Relaxed structures: Pnma Ru4Si3(001) on P-3m1 MgI2(0001)

4 cells of Ru4Si3(001) on 6 of MgI2(0001), with [010] along [11-20]; the film is strained by +4.4% and +3.7% in the plane and −3.7% along its normal. The learned potential PET-MAD placed the film on the substrate, for up to three pairs of terminations. DFT then relaxed up to 6 Å on each side of the interface, with the rest of the substrate held and the rest of the film rigid, and the same atoms of each slab alone.

The interface (36 I, 18 Mg, 64 Ru and 48 Si atoms), relaxed in r2SCAN+rVV10:
166
Lattice="4.1553 0 0 0 21.5917 0 0 0 48" pbc="T T F"
I 2.075 1.196 6.669
I 4.152 4.794 6.669
I 2.075 8.393 6.669
I 4.152 11.992 6.669
I 2.075 15.59 6.669
I 4.152 19.189 6.669
Mg 2.073 3.593 8.323
Mg 4.15 7.192 8.323
Mg 2.073 10.79 8.323
Mg 4.15 14.389 8.323
Mg 2.073 17.988 8.323
Mg 4.15 21.586 8.323
I 4.151 2.395 9.983
I 2.073 5.993 9.983
I 4.151 9.592 9.983
I 2.073 13.191 9.983
I 4.151 16.789 9.983
I 2.073 20.388 9.983
I 2.078 1.2 13.504
I 0 4.798 13.504
I 2.078 8.397 13.504
I 0 11.995 13.504
I 2.078 15.594 13.504
I 0 19.193 13.504
Mg 0 0 15.169
Mg 2.078 3.599 15.169
Mg 0 7.197 15.169
Mg 2.078 10.796 15.169
Mg 0 14.394 15.169
Mg 2.078 17.993 15.169
I 0 2.399 16.835
I 2.078 5.998 16.835
I 0 9.596 16.835
I 2.078 13.195 16.835
I 0 16.794 16.835
I 2.078 20.392 16.835
I 2.184 8.335 20.183
I 4.01 19.13 20.186
I 1.948 1.266 20.276
I 0.089 12.061 20.274
I 0.042 4.742 20.466
I 1.994 15.537 20.466
Mg 2.214 10.744 21.814
Mg 3.977 21.541 21.815
Mg 0.117 7.229 21.922
Mg 1.918 18.022 21.924
Mg 2.051 3.573 22.156
Mg 4.139 14.367 22.156
I 0.173 9.599 23.452
I 1.861 20.394 23.452
I 3.987 2.218 23.745
I 2.252 6.131 23.721
I 2.202 13.012 23.744
I 3.937 16.924 23.722
Ru 3.173 1.55 26.546
Ru 2.993 6.835 26.541
Ru 3.005 12.344 26.546
Ru 3.184 17.63 26.542
Si 3.02 9.481 26.604
Si 3.157 20.276 26.605
Si 3.046 4.117 26.677
Si 3.13 14.912 26.677
Si 0.927 7.657 27.479
Si 1.095 18.453 27.48
Si 1.073 2.243 27.571
Ru 0.967 4.868 27.596
Ru 0.953 10.298 27.564
Si 0.949 13.039 27.57
Ru 1.054 15.663 27.596
Ru 1.069 21.093 27.564
Si 3.102 0.673 28.724
Si 3.055 6.074 28.741
Si 3.074 11.468 28.724
Si 3.121 16.869 28.741
Ru 3.055 8.562 28.807
Ru 3.122 19.357 28.807
Ru 3.07 3.175 28.868
Ru 3.107 13.97 28.868
Ru 0.985 6.774 29.83
Si 0.99 9.601 29.837
Ru 1.037 17.57 29.83
Si 1.032 20.397 29.837
Ru 1.009 1.354 29.852
Si 1.007 4.233 29.873
Ru 1.012 12.15 29.852
Si 1.015 15.028 29.873
Ru 3.081 5.059 30.943
Ru 3.083 10.415 30.921
Ru 3.096 15.854 30.943
Ru 3.094 21.211 30.921
Si 3.088 2.067 31.169
Si 3.078 7.515 31.152
Si 3.086 12.863 31.169
Si 3.097 18.31 31.152
Ru 1.009 3.224 31.99
Ru 1.009 8.622 31.99
Ru 1.009 14.02 31.99
Ru 1.009 19.418 31.99
Ru 1.013 0.525 32.52
Ru 1.013 5.923 32.52
Ru 1.013 11.321 32.52
Ru 1.013 16.719 32.52
Si 3.09 4.762 33.343
Si 3.09 10.16 33.343
Si 3.09 15.557 33.343
Si 3.09 20.956 33.343
Ru 3.087 2.283 33.614
Ru 3.087 7.681 33.614
Ru 3.087 13.079 33.614
Ru 3.087 18.477 33.614
Si 1.009 1.517 34.65
Ru 1.012 4.061 34.64
Si 1.009 6.915 34.65
Ru 1.012 9.459 34.64
Si 1.009 12.313 34.65
Ru 1.012 14.857 34.64
Si 1.009 17.711 34.65
Ru 1.012 20.255 34.64
Ru 3.088 0.458 35.812
Si 3.088 3.219 35.843
Ru 3.088 5.856 35.812
Si 3.088 8.617 35.843
Ru 3.088 11.254 35.812
Si 3.088 14.015 35.843
Ru 3.088 16.652 35.812
Si 3.088 19.413 35.843
Ru 1.01 2.298 36.937
Si 1.009 4.937 36.903
Ru 1.01 7.696 36.937
Si 1.009 10.335 36.903
Ru 1.01 13.094 36.937
Si 1.009 15.733 36.903
Ru 1.01 18.492 36.937
Si 1.009 21.131 36.903
Si 3.086 1.246 38.108
Si 3.086 6.644 38.108
Si 3.086 12.042 38.108
Si 3.086 17.44 38.108
Ru 3.086 4.065 38.162
Ru 3.086 9.463 38.162
Ru 3.086 14.861 38.162
Ru 3.086 20.259 38.162
Ru 1.007 0.451 39.107
Ru 1.007 5.849 39.107
Ru 1.007 11.247 39.107
Ru 1.007 16.645 39.107
Si 1.006 3.186 39.218
Si 1.006 8.584 39.218
Si 1.006 13.982 39.218
Si 1.006 19.38 39.218
Ru 3.083 2.11 40.323
Ru 3.083 7.508 40.323
Ru 3.083 12.906 40.323
Ru 3.083 18.304 40.323
Ru 3.087 4.94 40.764
Ru 3.087 10.338 40.764
Ru 3.087 15.736 40.764
Ru 3.087 21.134 40.764
Si 1.003 1.309 41.376
Ru 1.008 3.9 41.383
Si 1.003 6.707 41.376
Ru 1.008 9.298 41.383
Si 1.003 12.105 41.376
Ru 1.008 14.696 41.383
Si 1.003 17.503 41.376
Ru 1.008 20.094 41.383

The strained slab of Pnma Ru4Si3(001) alone (64 Ru and 48 Si atoms), relaxed in r2SCAN+rVV10:
112
Lattice="4.1553 0 0 0 21.5917 0 0 0 28" pbc="T T F"
Ru 3.089 1.405 6.607
Si 3.089 4.145 6.604
Ru 3.089 6.803 6.607
Si 3.089 9.543 6.604
Ru 3.089 12.201 6.607
Si 3.089 14.941 6.604
Ru 3.089 17.599 6.607
Si 3.089 20.339 6.603
Si 1.011 2.227 7.534
Si 1.011 7.625 7.533
Si 1.011 13.023 7.534
Si 1.011 18.421 7.533
Ru 1.011 4.879 7.559
Ru 1.011 10.277 7.558
Ru 1.011 15.675 7.559
Ru 1.011 21.073 7.558
Si 3.088 0.661 8.77
Ru 3.089 3.187 8.833
Si 3.088 6.059 8.77
Ru 3.089 8.585 8.832
Si 3.088 11.457 8.77
Ru 3.089 13.983 8.833
Si 3.088 16.855 8.77
Ru 3.089 19.381 8.832
Ru 1.011 1.363 9.845
Si 1.011 4.209 9.844
Ru 1.011 6.761 9.845
Si 1.011 9.607 9.843
Ru 1.011 12.159 9.845
Si 1.011 15.005 9.844
Ru 1.011 17.557 9.845
Si 1.011 20.403 9.843
Ru 3.088 5.048 10.947
Ru 3.088 10.446 10.947
Ru 3.088 15.844 10.947
Ru 3.088 21.242 10.947
Si 3.087 2.112 11.156
Si 3.087 7.51 11.156
Si 3.087 12.908 11.156
Si 3.087 18.306 11.156
Ru 1.009 3.225 11.997
Ru 1.009 8.623 11.997
Ru 1.009 14.021 11.997
Ru 1.009 19.419 11.997
Ru 1.012 0.526 12.527
Ru 1.012 5.924 12.527
Ru 1.012 11.322 12.527
Ru 1.012 16.72 12.527
Si 3.09 4.763 13.35
Si 3.09 10.161 13.35
Si 3.09 15.559 13.35
Si 3.09 20.957 13.35
Ru 3.087 2.284 13.621
Ru 3.087 7.682 13.621
Ru 3.087 13.08 13.621
Ru 3.087 18.478 13.621
Ru 1.012 4.062 14.647
Ru 1.012 9.46 14.647
Ru 1.012 14.858 14.647
Ru 1.012 20.256 14.647
Si 1.009 1.518 14.657
Si 1.009 6.916 14.657
Si 1.009 12.314 14.657
Si 1.009 17.712 14.657
Ru 3.088 0.459 15.819
Ru 3.088 5.857 15.819
Ru 3.088 11.255 15.819
Ru 3.088 16.653 15.819
Si 3.087 3.22 15.851
Si 3.087 8.618 15.851
Si 3.087 14.016 15.851
Si 3.087 19.414 15.851
Ru 1.01 2.299 16.944
Si 1.009 4.938 16.91
Ru 1.01 7.697 16.944
Si 1.009 10.336 16.91
Ru 1.01 13.095 16.944
Si 1.009 15.734 16.91
Ru 1.01 18.493 16.944
Si 1.009 21.132 16.91
Si 3.086 1.247 18.115
Si 3.086 6.645 18.115
Si 3.086 12.043 18.115
Si 3.086 17.441 18.115
Ru 3.086 4.066 18.169
Ru 3.086 9.464 18.169
Ru 3.086 14.862 18.169
Ru 3.086 20.26 18.169
Ru 1.007 0.452 19.114
Ru 1.007 5.85 19.114
Ru 1.007 11.248 19.114
Ru 1.007 16.646 19.114
Si 1.006 3.187 19.225
Si 1.006 8.585 19.225
Si 1.006 13.983 19.225
Si 1.006 19.381 19.225
Ru 3.083 2.111 20.33
Ru 3.083 7.509 20.33
Ru 3.083 12.907 20.33
Ru 3.083 18.305 20.33
Ru 3.087 4.941 20.771
Ru 3.087 10.339 20.771
Ru 3.087 15.737 20.771
Ru 3.087 21.135 20.771
Si 1.003 1.31 21.383
Ru 1.008 3.901 21.39
Si 1.003 6.708 21.383
Ru 1.008 9.299 21.39
Si 1.003 12.106 21.383
Ru 1.008 14.697 21.39
Si 1.003 17.504 21.383
Ru 1.008 20.095 21.39

The interface (36 I, 18 Mg, 64 Ru and 48 Si atoms), relaxed in r2SCAN+rVV10:
166
Lattice="4.1553 0 0 0 21.5917 0 0 0 48" pbc="T T F"
I 2.075 1.196 6.596
I 4.152 4.794 6.596
I 2.075 8.393 6.596
I 4.152 11.992 6.596
I 2.075 15.59 6.596
I 4.152 19.189 6.596
Mg 2.073 3.593 8.25
Mg 4.15 7.192 8.25
Mg 2.073 10.79 8.25
Mg 4.15 14.389 8.25
Mg 2.073 17.988 8.25
Mg 4.15 21.586 8.25
I 4.151 2.395 9.911
I 2.073 5.993 9.911
I 4.151 9.592 9.911
I 2.073 13.191 9.911
I 4.151 16.789 9.911
I 2.073 20.388 9.911
I 2.078 1.2 13.431
I 0 4.798 13.431
I 2.078 8.397 13.431
I 0 11.995 13.431
I 2.078 15.594 13.431
I 0 19.193 13.431
Mg 0 0 15.097
Mg 2.078 3.599 15.097
Mg 0 7.197 15.097
Mg 2.078 10.796 15.097
Mg 0 14.394 15.097
Mg 2.078 17.993 15.097
I 0 2.399 16.762
I 2.078 5.998 16.762
I 0 9.596 16.762
I 2.078 13.195 16.762
I 0 16.794 16.762
I 2.078 20.392 16.762
I 2.048 1.112 20.141
I 4.127 4.846 20.175
I 0.158 11.907 20.151
I 2.236 15.642 20.175
I 2.206 8.33 20.408
I 0.011 19.127 20.401
Mg 2.018 3.537 21.728
Mg 0.195 14.341 21.731
Mg 4.122 0.023 21.89
Mg 2.25 10.815 21.898
Mg 0.069 7.13 22.075
Mg 2.153 17.929 22.069
I 4.079 2.416 23.402
I 2.294 13.217 23.402
I 2.018 5.763 23.648
I 0.24 9.663 23.667
I 0.215 16.568 23.652
I 1.994 20.462 23.654
Ru 1.299 5.239 26.392
Ru 1.063 10.118 26.391
Ru 1.039 16.044 26.39
Ru 1.272 20.923 26.392
Si 1.238 1.792 26.481
Si 1.206 7.612 26.486
Si 1.106 12.579 26.483
Si 1.144 18.413 26.487
Ru 3.31 1.172 27.312
Ru 3.189 11.962 27.313
Ru 3.29 6.984 27.412
Ru 3.213 17.782 27.416
Si 3.343 4.546 27.548
Si 3.153 15.345 27.55
Si 3.179 9.597 27.58
Si 3.315 20.396 27.576
Ru 1.194 3.183 28.331
Ru 1.153 13.979 28.327
Ru 1.179 8.565 28.601
Ru 1.166 19.365 28.6
Ru 1.201 0.454 28.963
Ru 1.181 5.877 28.989
Ru 1.146 11.248 28.963
Ru 1.167 16.673 28.989
Si 3.277 1.684 29.662
Si 3.226 12.478 29.663
Si 3.258 7.076 29.799
Si 3.245 17.872 29.802
Ru 3.27 4.097 29.973
Ru 3.233 14.89 29.972
Ru 3.247 9.547 30.058
Ru 3.254 20.343 30.057
Ru 1.181 2.337 31.077
Si 1.189 4.843 31.094
Ru 1.169 7.756 31.141
Si 1.173 10.334 31.126
Ru 1.167 13.132 31.076
Si 1.159 15.637 31.093
Ru 1.179 18.553 31.141
Si 1.174 21.13 31.126
Ru 3.252 0.554 32.234
Ru 3.252 5.952 32.234
Ru 3.252 11.35 32.234
Ru 3.252 16.747 32.234
Si 3.252 3.191 32.266
Si 3.252 8.589 32.266
Si 3.252 13.987 32.266
Si 3.252 19.385 32.266
Si 1.173 1.473 33.326
Si 1.173 6.871 33.326
Si 1.173 12.269 33.326
Si 1.173 17.666 33.326
Ru 1.174 4.112 33.36
Ru 1.174 9.509 33.36
Ru 1.174 14.907 33.36
Ru 1.174 20.305 33.36
Ru 3.249 2.32 34.53
Si 3.249 5.168 34.522
Ru 3.249 7.717 34.53
Si 3.249 10.566 34.522
Ru 3.249 13.115 34.53
Si 3.249 15.964 34.522
Ru 3.249 18.513 34.53
Si 3.249 21.362 34.522
Ru 1.172 0.545 35.556
Ru 1.172 5.943 35.556
Ru 1.172 11.341 35.556
Ru 1.172 16.739 35.556
Si 1.17 3.022 35.826
Si 1.17 8.42 35.826
Si 1.17 13.818 35.826
Si 1.17 19.216 35.826
Ru 3.251 4.185 36.652
Ru 3.251 9.583 36.652
Ru 3.251 14.981 36.652
Ru 3.251 20.379 36.652
Ru 3.249 1.489 37.164
Ru 3.249 6.887 37.164
Ru 3.249 12.285 37.164
Ru 3.249 17.683 37.164
Si 1.171 0.358 38.061
Si 1.171 5.756 38.061
Si 1.171 11.154 38.061
Si 1.171 16.552 38.061
Ru 1.172 3.238 38.257
Ru 1.172 8.636 38.257
Ru 1.172 14.034 38.257
Ru 1.172 19.432 38.257
Ru 3.246 5 39.192
Ru 3.246 10.398 39.192
Ru 3.246 15.796 39.192
Ru 3.246 21.194 39.192
Si 3.249 2.494 39.286
Si 3.249 7.892 39.286
Si 3.249 13.29 39.286
Si 3.249 18.688 39.286
Ru 1.172 1.318 40.386
Ru 1.172 6.716 40.386
Ru 1.172 12.114 40.386
Ru 1.172 17.512 40.386
Si 1.172 4.224 40.552
Si 1.172 9.622 40.552
Si 1.172 15.02 40.552
Si 1.172 20.418 40.552
Si 3.25 0.541 41.421
Ru 3.249 3.324 41.44
Si 3.25 5.939 41.421
Ru 3.249 8.722 41.44
Si 3.25 11.337 41.421
Ru 3.249 14.12 41.44
Si 3.25 16.735 41.421
Ru 3.249 19.518 41.44

The strained slab of Pnma Ru4Si3(001) alone (64 Ru and 48 Si atoms), relaxed in r2SCAN+rVV10:
112
Lattice="4.1553 0 0 0 21.5917 0 0 0 28.8" pbc="T T F"
Si 1.179 1.86 6.922
Ru 1.179 5.126 6.944
Si 1.179 7.568 6.873
Ru 1.179 10.174 6.918
Si 1.179 12.657 6.921
Ru 1.179 15.92 6.944
Si 1.179 18.363 6.873
Ru 1.179 20.968 6.918
Ru 3.257 1.181 7.763
Ru 3.257 6.962 7.807
Ru 3.257 11.978 7.763
Ru 3.257 17.757 7.807
Si 3.257 4.526 8.044
Si 3.257 15.321 8.044
Si 3.257 9.599 8.054
Si 3.257 20.393 8.054
Ru 1.179 3.15 8.863
Ru 1.179 13.945 8.863
Ru 1.179 8.538 9.033
Ru 1.179 19.334 9.033
Ru 1.179 0.447 9.445
Ru 1.179 11.243 9.445
Ru 1.179 5.866 9.455
Ru 1.179 16.661 9.455
Si 3.257 1.667 10.143
Si 3.257 12.463 10.143
Si 3.256 7.074 10.223
Si 3.256 17.87 10.223
Ru 3.257 4.087 10.46
Ru 3.257 9.531 10.52
Ru 3.257 14.883 10.461
Ru 3.257 20.326 10.52
Ru 1.179 2.325 11.563
Si 1.179 4.847 11.575
Ru 1.179 7.739 11.607
Si 1.179 10.307 11.599
Ru 1.179 13.121 11.563
Si 1.179 15.643 11.575
Ru 1.179 18.535 11.607
Si 1.179 21.102 11.599
Ru 3.257 0.536 12.71
Si 3.256 3.173 12.742
Ru 3.257 5.934 12.71
Si 3.256 8.571 12.742
Ru 3.257 11.332 12.71
Si 3.256 13.969 12.742
Ru 3.257 16.73 12.71
Si 3.256 19.367 12.742
Si 1.177 1.455 13.801
Ru 1.179 4.094 13.835
Si 1.177 6.853 13.801
Ru 1.179 9.492 13.835
Si 1.177 12.251 13.801
Ru 1.179 14.89 13.835
Si 1.177 17.649 13.801
Ru 1.179 20.288 13.835
Ru 3.254 2.302 15.006
Si 3.253 5.15 14.997
Ru 3.254 7.7 15.006
Si 3.253 10.548 14.997
Ru 3.254 13.098 15.006
Si 3.253 15.946 14.997
Ru 3.254 18.496 15.006
Si 3.253 21.344 14.997
Ru 1.177 0.527 16.031
Ru 1.177 5.925 16.031
Ru 1.177 11.323 16.031
Ru 1.177 16.721 16.031
Si 1.175 3.004 16.301
Si 1.175 8.402 16.301
Si 1.175 13.8 16.301
Si 1.175 19.198 16.301
Ru 3.256 4.168 17.128
Ru 3.256 9.565 17.128
Ru 3.256 14.963 17.128
Ru 3.256 20.361 17.128
Ru 3.254 1.472 17.639
Ru 3.254 6.87 17.639
Ru 3.254 12.268 17.639
Ru 3.254 17.666 17.639
Si 1.175 0.341 18.537
Si 1.175 5.738 18.537
Si 1.175 11.136 18.537
Si 1.175 16.534 18.537
Ru 1.177 3.22 18.732
Ru 1.177 8.618 18.732
Ru 1.177 14.016 18.732
Ru 1.177 19.414 18.732
Ru 3.251 4.982 19.667
Ru 3.251 10.38 19.667
Ru 3.251 15.778 19.667
Ru 3.251 21.176 19.667
Si 3.254 2.476 19.762
Si 3.254 7.874 19.762
Si 3.254 13.272 19.762
Si 3.254 18.67 19.762
Ru 1.177 1.3 20.862
Ru 1.177 6.698 20.862
Ru 1.177 12.096 20.862
Ru 1.177 17.494 20.862
Si 1.177 4.207 21.027
Si 1.177 9.604 21.027
Si 1.177 15.002 21.027
Si 1.177 20.4 21.027
Si 3.255 0.524 21.896
Ru 3.254 3.307 21.915
Si 3.255 5.922 21.896
Ru 3.254 8.705 21.915
Si 3.255 11.319 21.896
Ru 3.254 14.103 21.915
Si 3.255 16.717 21.896
Ru 3.254 19.501 21.915

The interface (36 I, 18 Mg, 64 Ru and 48 Si atoms), relaxed in r2SCAN+rVV10:
166
Lattice="4.1553 0 0 0 21.5917 0 0 0 48" pbc="T T F"
I 2.075 1.196 6.529
I 4.152 4.794 6.529
I 2.075 8.393 6.529
I 4.152 11.992 6.529
I 2.075 15.59 6.529
I 4.152 19.189 6.529
Mg 2.073 3.593 8.182
Mg 4.15 7.192 8.182
Mg 2.073 10.79 8.182
Mg 4.15 14.389 8.182
Mg 2.073 17.988 8.182
Mg 4.15 21.586 8.182
I 4.151 2.395 9.843
I 2.073 5.993 9.843
I 4.151 9.592 9.843
I 2.073 13.191 9.843
I 4.151 16.789 9.843
I 2.073 20.388 9.843
I 2.078 1.2 13.363
I 0 4.798 13.363
I 2.078 8.397 13.363
I 0 11.995 13.363
I 2.078 15.594 13.363
I 0 19.193 13.363
Mg 0 0 15.029
Mg 2.078 3.599 15.029
Mg 0 7.197 15.029
Mg 2.078 10.796 15.029
Mg 0 14.394 15.029
Mg 2.078 17.993 15.029
I 0 2.399 16.695
I 2.078 5.998 16.695
I 0 9.596 16.695
I 2.078 13.195 16.695
I 0 16.794 16.695
I 2.078 20.392 16.695
I 2.021 8.309 20.025
I 4.106 12.051 20.13
I 2.239 1.162 20.194
I 0.021 4.718 20.255
I 0.18 19.118 20.253
I 2.203 15.557 20.442
Mg 1.988 10.697 21.655
Mg 4.104 7.184 21.761
Mg 0.193 21.541 21.848
Mg 2.163 3.546 21.939
Mg 2.275 18.037 22.004
Mg 0.06 14.304 22.053
I 4.035 9.551 23.297
I 2.005 6.082 23.542
I 0.203 2.284 23.557
I 1.996 12.915 23.612
I 2.296 20.421 23.583
I 0.253 16.85 23.718
Ru 1.111 1.982 26.363
Ru 1.324 6.874 26.406
Ru 1.299 12.098 26.376
Si 1.159 4.321 26.53
Si 1.287 9.474 26.47
Si 1.245 14.675 26.522
Ru 0.965 17.306 26.459
Si 1.22 19.707 26.938
Si 3.198 1.103 27.253
Si 3.369 11.313 27.342
Si 3.382 6.153 27.407
Si 3.136 16.42 27.361
Ru 3.362 8.759 27.502
Ru 3.33 13.959 27.52
Ru 3.23 3.64 27.563
Ru 3.289 19.356 28.149
Ru 1.256 21.483 28.474
Si 1.214 2.386 28.625
Si 1.241 7.668 28.64
Si 1.251 12.871 28.645
Ru 1.18 5.215 28.734
Ru 1.267 10.441 28.669
Ru 1.234 15.629 28.705
Si 1.232 17.973 28.734
Ru 3.312 1.647 29.645
Ru 3.298 6.959 29.711
Ru 3.328 12.158 29.705
Ru 3.31 17.272 29.77
Si 3.29 4.453 29.898
Si 3.329 9.658 29.859
Si 3.298 14.802 29.861
Si 3.306 20.894 29.994
Ru 1.228 19.425 30.543
Ru 1.23 3.26 30.78
Ru 1.232 8.619 30.789
Ru 1.23 13.91 30.804
Ru 1.238 0.507 31.298
Ru 1.238 5.904 31.298
Ru 1.238 11.302 31.298
Ru 1.238 16.7 31.298
Si 3.315 1.668 32.12
Si 3.315 7.066 32.12
Si 3.315 12.464 32.12
Si 3.315 17.862 32.12
Ru 3.312 4.146 32.392
Ru 3.312 9.544 32.392
Ru 3.312 14.942 32.392
Ru 3.312 20.34 32.392
Ru 1.237 2.369 33.418
Si 1.234 4.913 33.428
Ru 1.237 7.767 33.418
Si 1.234 10.311 33.428
Ru 1.237 13.165 33.418
Si 1.234 15.709 33.428
Ru 1.237 18.562 33.418
Si 1.234 21.107 33.428
Ru 3.313 0.574 34.589
Si 3.312 3.211 34.621
Ru 3.313 5.972 34.589
Si 3.312 8.609 34.621
Ru 3.313 11.37 34.589
Si 3.312 14.007 34.621
Ru 3.313 16.767 34.589
Si 3.312 19.405 34.621
Si 1.234 1.493 35.681
Ru 1.234 4.132 35.715
Si 1.234 6.891 35.681
Ru 1.234 9.529 35.715
Si 1.234 12.289 35.681
Ru 1.234 14.927 35.715
Si 1.234 17.686 35.681
Ru 1.234 20.325 35.715
Ru 3.31 2.34 36.885
Si 3.309 5.188 36.877
Ru 3.31 7.737 36.885
Si 3.309 10.586 36.877
Ru 3.31 13.135 36.885
Si 3.309 15.984 36.877
Ru 3.31 18.533 36.885
Si 3.309 21.382 36.877
Ru 1.232 0.556 37.919
Ru 1.232 5.954 37.919
Ru 1.232 11.352 37.919
Ru 1.232 16.75 37.919
Si 1.235 3.003 38.25
Si 1.235 8.401 38.25
Si 1.235 13.799 38.25
Si 1.235 19.197 38.25
Ru 3.314 4.224 38.998
Ru 3.314 9.622 38.998
Ru 3.314 15.02 38.998
Ru 3.314 20.418 38.998
Ru 3.311 1.526 39.478
Ru 3.311 6.924 39.478
Ru 3.311 12.322 39.478
Ru 3.311 17.72 39.478
Si 1.237 0.239 40.337
Si 1.237 5.637 40.337
Si 1.237 11.035 40.337
Si 1.237 16.433 40.337
Ru 1.233 3.229 40.646
Ru 1.233 8.627 40.646
Ru 1.233 14.025 40.646
Ru 1.233 19.423 40.646
Si 3.31 2.629 41.544
Ru 3.311 5.154 41.516
Si 3.31 8.027 41.544
Ru 3.311 10.552 41.516
Si 3.31 13.425 41.544
Ru 3.311 15.95 41.516
Si 3.31 18.823 41.544
Ru 3.311 21.348 41.516

The strained slab of Pnma Ru4Si3(001) alone (64 Ru and 48 Si atoms), relaxed in r2SCAN+rVV10:
112
Lattice="4.1553 0 0 0 21.5917 0 0 0 28.8" pbc="T T F"
Ru 1.224 1.47 6.859
Si 1.225 3.962 6.908
Ru 1.224 6.868 6.859
Si 1.225 9.359 6.908
Ru 1.224 12.266 6.859
Si 1.225 14.756 6.909
Ru 1.224 17.668 6.859
Si 1.225 20.158 6.908
Si 3.302 0.603 7.763
Si 3.302 6.001 7.762
Si 3.302 11.399 7.762
Si 3.302 16.8 7.762
Ru 3.303 3.348 7.918
Ru 3.303 8.745 7.917
Ru 3.303 14.144 7.919
Ru 3.303 19.544 7.918
Ru 1.225 5.072 9.045
Ru 1.225 10.469 9.045
Ru 1.225 15.868 9.044
Ru 1.225 21.266 9.046
Si 1.226 2.138 9.068
Si 1.226 7.536 9.068
Si 1.226 12.933 9.068
Si 1.226 18.333 9.068
Ru 3.303 1.435 10.076
Ru 3.303 6.832 10.076
Ru 3.303 12.229 10.077
Ru 3.303 17.629 10.076
Si 3.302 4.317 10.223
Si 3.302 9.714 10.223
Si 3.302 15.114 10.223
Si 3.302 20.511 10.223
Ru 1.224 3.208 11.143
Ru 1.224 8.606 11.143
Ru 1.224 14.004 11.142
Ru 1.224 19.402 11.143
Ru 1.227 0.501 11.673
Ru 1.227 5.899 11.673
Ru 1.227 11.297 11.673
Ru 1.227 16.695 11.673
Si 3.305 1.663 12.496
Si 3.305 7.061 12.496
Si 3.305 12.459 12.496
Si 3.305 17.857 12.496
Ru 3.301 4.141 12.767
Ru 3.301 9.539 12.767
Ru 3.301 14.937 12.767
Ru 3.301 20.335 12.767
Ru 1.227 2.363 13.793
Si 1.223 4.908 13.803
Ru 1.227 7.761 13.793
Si 1.223 10.306 13.803
Ru 1.227 13.159 13.793
Si 1.223 15.703 13.803
Ru 1.227 18.557 13.793
Si 1.223 21.102 13.803
Ru 3.302 0.568 14.965
Si 3.302 3.206 14.997
Ru 3.302 5.966 14.965
Si 3.302 8.604 14.997
Ru 3.302 11.364 14.965
Si 3.302 14.002 14.997
Ru 3.302 16.762 14.965
Si 3.302 19.399 14.997
Si 1.223 1.487 16.056
Ru 1.224 4.126 16.09
Si 1.223 6.885 16.056
Ru 1.224 9.524 16.09
Si 1.223 12.283 16.056
Ru 1.224 14.922 16.09
Si 1.223 17.681 16.056
Ru 1.224 20.32 16.09
Ru 3.299 2.334 17.261
Si 3.299 5.183 17.252
Ru 3.299 7.732 17.261
Si 3.299 10.581 17.252
Ru 3.299 13.13 17.261
Si 3.299 15.979 17.252
Ru 3.299 18.528 17.261
Si 3.299 21.376 17.252
Ru 1.222 0.55 18.294
Ru 1.222 5.948 18.294
Ru 1.222 11.346 18.294
Ru 1.222 16.744 18.294
Si 1.225 2.998 18.625
Si 1.225 8.396 18.625
Si 1.225 13.794 18.625
Si 1.225 19.192 18.625
Ru 3.304 4.219 19.374
Ru 3.304 9.616 19.374
Ru 3.304 15.014 19.374
Ru 3.304 20.412 19.374
Ru 3.301 1.521 19.853
Ru 3.301 6.919 19.853
Ru 3.301 12.317 19.853
Ru 3.301 17.715 19.853
Si 1.226 0.233 20.713
Si 1.226 5.631 20.713
Si 1.226 11.029 20.713
Si 1.226 16.427 20.713
Ru 1.222 3.224 21.021
Ru 1.222 8.622 21.021
Ru 1.222 14.019 21.021
Ru 1.222 19.417 21.021
Si 3.299 2.623 21.92
Ru 3.3 5.149 21.892
Si 3.299 8.021 21.92
Ru 3.3 10.546 21.892
Si 3.299 13.419 21.92
Ru 3.3 15.944 21.892
Si 3.299 18.817 21.92
Ru 3.3 21.342 21.892
